Relaxed structures: amorphous Al72Nb28 oxide

A learned potential made each cell by melting and quenching, and DFT then relaxed it at 0 K.

A cell of the glass, with its volume free (Al26Nb10O64), relaxed in r2SCAN+rVV10:
100
Lattice="10.3407 0 0 0 10.3407 0 0 0 10.3407" pbc="T T T"
O 8.061 5.84 0.022
O 5.27 6.616 0.048
Al 6.945 7.171 0.024
O 0.719 6.375 0.124
O 6.837 3.256 0.23
O 5.628 9.295 0.312
O 0.609 9.67 0.526
O 9.553 4.074 0.647
Al 2.725 2.401 0.838
O 1.616 3.819 0.832
O 3.113 8.809 0.988
Al 7.903 4.382 1.11
O 3.254 6.097 1.109
Al 5.327 2.936 1.212
Al 0.043 2.636 1.307
O 8.749 9.409 1.312
Nb 4.561 7.826 1.515
Nb 6.903 9.974 1.614
Nb 1.615 5.491 1.783
O 6.758 7.721 1.762
O 4.001 1.941 1.921
O 6.258 1.406 2.009
O 1.44 1.789 2.023
Nb 0.238 8.786 2.294
O 9.218 1.772 2.413
O 5.533 4.258 2.367
O 0.922 7.074 2.614
O 5.124 9.448 2.695
O 8.052 4.25 2.845
O 1.539 9.741 2.999
Al 4.706 0.795 3.093
O 4.9 6.801 3.156
O 0.389 4.509 3.32
O 2.802 5.023 3.437
O 8.533 6.647 3.356
Al 6.756 6.85 3.424
Al 1.655 1.107 3.649
O 7.33 10.101 3.602
Al 6.582 3.7 3.737
O 9.523 9.141 3.828
Al 4.505 5.175 3.947
Nb 8.758 0.994 4.006
Al 9.193 5.098 4.067
O 3.278 0.709 4.161
O 7.53 2.44 4.527
O 4.852 3.323 4.529
O 6.437 5.348 4.545
Al 1.632 4.32 4.576
O 0.224 0.963 4.698
O 2.131 2.654 4.776
Al 8.921 7.735 4.805
O 7.019 7.93 4.836
O 5.446 0.92 4.853
O 9.822 6.309 5.365
Nb 6.116 9.538 5.424
Nb 3.811 2.068 5.556
O 9.196 4.005 5.737
O 4.265 5.551 5.743
O 4.479 8.707 5.66
O 8.571 0.97 6.033
O 1.538 4.86 6.246
Al 8.047 2.729 6.302
O 9.084 8.669 6.316
O 1.512 9.56 6.279
Nb 10.23 -0.001 6.719
O 6.565 3.655 6.716
Nb 6.088 5.409 6.682
Al 10.166 5.228 6.757
O 3.602 0.741 7.01
Al 3.12 5.208 7.136
O 2.57 7.092 7.083
Nb 3.169 8.851 7.109
O 6.602 9.816 7.133
O 3.572 3.204 7.25
O 7.525 6.469 7.197
O 0.5 1.539 7.557
Al 8.649 7.923 7.858
O 8.238 2.42 8.129
O 4.929 5.374 8.172
O 10.057 6.709 8.185
O 10.12 4.293 8.374
O 4.501 8.979 8.389
Al 3.847 1.829 8.457
O 9.567 9.615 8.477
Al 9.931 2.573 8.624
Al 1.49 6.968 8.814
O 5.497 1.296 8.896
O 2.557 5.502 8.873
O 1.958 8.693 8.859
Al 6.075 9.711 8.897
O 7.379 8.27 9.095
Al 7.04 2.016 9.328
Al 9.74 5.42 9.722
O 2.756 1.168 9.8
Al 4.064 5.304 9.822
O 7.568 0.463 10.049
O 10.014 1.686 10.143
Al 9.396 10.302 10.132
Al 2.221 9.806 10.176
O 4.11 3.503 10.274

A cell of the glass, with its volume free (Al26Nb10O64), relaxed in r2SCAN+rVV10:
100
Lattice="10.5412 0 0 0 10.5412 0 0 0 10.5412" pbc="T T T"
Al 8.42 2.242 0.12
O 5.418 0.783 0.346
O 1.902 2.248 0.257
Al 5.345 2.52 0.331
O 6.714 6.131 0.26
O 2.251 7.155 0.287
O 6.991 3.285 0.521
O 9.854 3.104 0.602
Nb 6.582 9.948 0.682
O 5.456 8.479 0.881
O 8.166 0.761 1.004
O 9.794 7.809 0.957
Al 7.191 4.838 1.391
O 4.261 3.195 1.483
O 0.074 0.114 1.817
Al 5.927 7.023 1.783
Al 1.75 10.14 1.781
Al 2.603 2.65 1.916
Al 2.102 7.126 2.046
O 8.797 5.018 2.106
O 1.275 3.764 2.312
Al 9.99 3.675 2.367
O 5.718 5.29 2.374
O 7.552 7.336 2.394
O 2.518 0.993 2.528
O 2.222 8.735 2.602
Nb 9.051 0.128 2.73
O 0.635 6.306 2.694
O 7.07 9.894 2.68
Nb 9.292 7.048 2.835
O 9.083 2.225 2.926
Al 4.962 3.797 3.081
O 6.504 2.941 3.214
O 2.987 5.968 3.23
O 5.214 7.674 3.405
O 9.619 8.913 3.548
Al 1.423 4.979 3.644
O 3.436 2.996 3.76
Al 5.8 9.314 3.813
O 4.547 10.513 3.779
O 10.303 4.149 4.227
Al 4.326 6.434 4.284
Nb 3.031 0.711 4.5
Nb 7.83 2.475 4.453
O 9.007 0.514 4.61
O 9.187 6.551 4.559
O 1.193 0.215 4.658
O 4.861 4.766 4.923
O 6.662 1.274 5.157
O 7.777 4.115 5.309
O 1.853 4.556 5.356
Al 3.398 3.688 5.478
Nb 10.378 9.59 5.53
O 6.209 9.233 5.551
O 1.071 8.238 5.775
O 6.78 6.441 5.932
O 4.105 7.262 5.875
O 3.489 1.945 5.968
O 3.196 9.813 5.969
Al 8.562 6.717 6.144
Nb 10.473 4.085 6.166
Al 6.366 4.683 6.22
Al 5.734 7.771 6.399
Al 6.53 0.209 6.484
O 9.51 2.503 6.471
Al 2.618 8.063 6.623
O 8.842 8.391 6.593
O 5.961 3.044 6.889
O 9.607 5.506 6.907
O 10.446 0.009 7.064
O 3.651 4.005 7.279
O 7.933 0.09 7.521
O 5.185 0.564 7.529
Al 4.406 2.288 7.644
O 2.181 6.557 7.618
Al 3.608 10.376 7.578
Al 9.35 1.275 7.813
O 0.925 3.786 7.886
O 6.276 8.069 8.022
O 6.907 5.03 8.069
Al 7.929 8.894 8.135
O 3.108 8.846 8.262
O 2.943 1.222 8.415
Al 6.742 3.331 8.466
Nb 3.175 5.348 8.54
O 8.164 2.342 8.901
O 8.364 7.2 8.898
O 4.713 6.186 8.977
O 0.522 8.296 8.989
O 0.116 1.595 9.107
Al 6.534 6.5 9.064
O 5.157 2.915 9.206
Al 1.708 0.96 9.622
Al 2.153 8.467 9.706
Nb 0.717 3.571 9.769
Nb 9.981 7.099 9.842
O 7.654 9.461 9.828
O 10.371 5.275 9.906
O 2.366 4.524 10.027
O 2.026 10.035 10.539
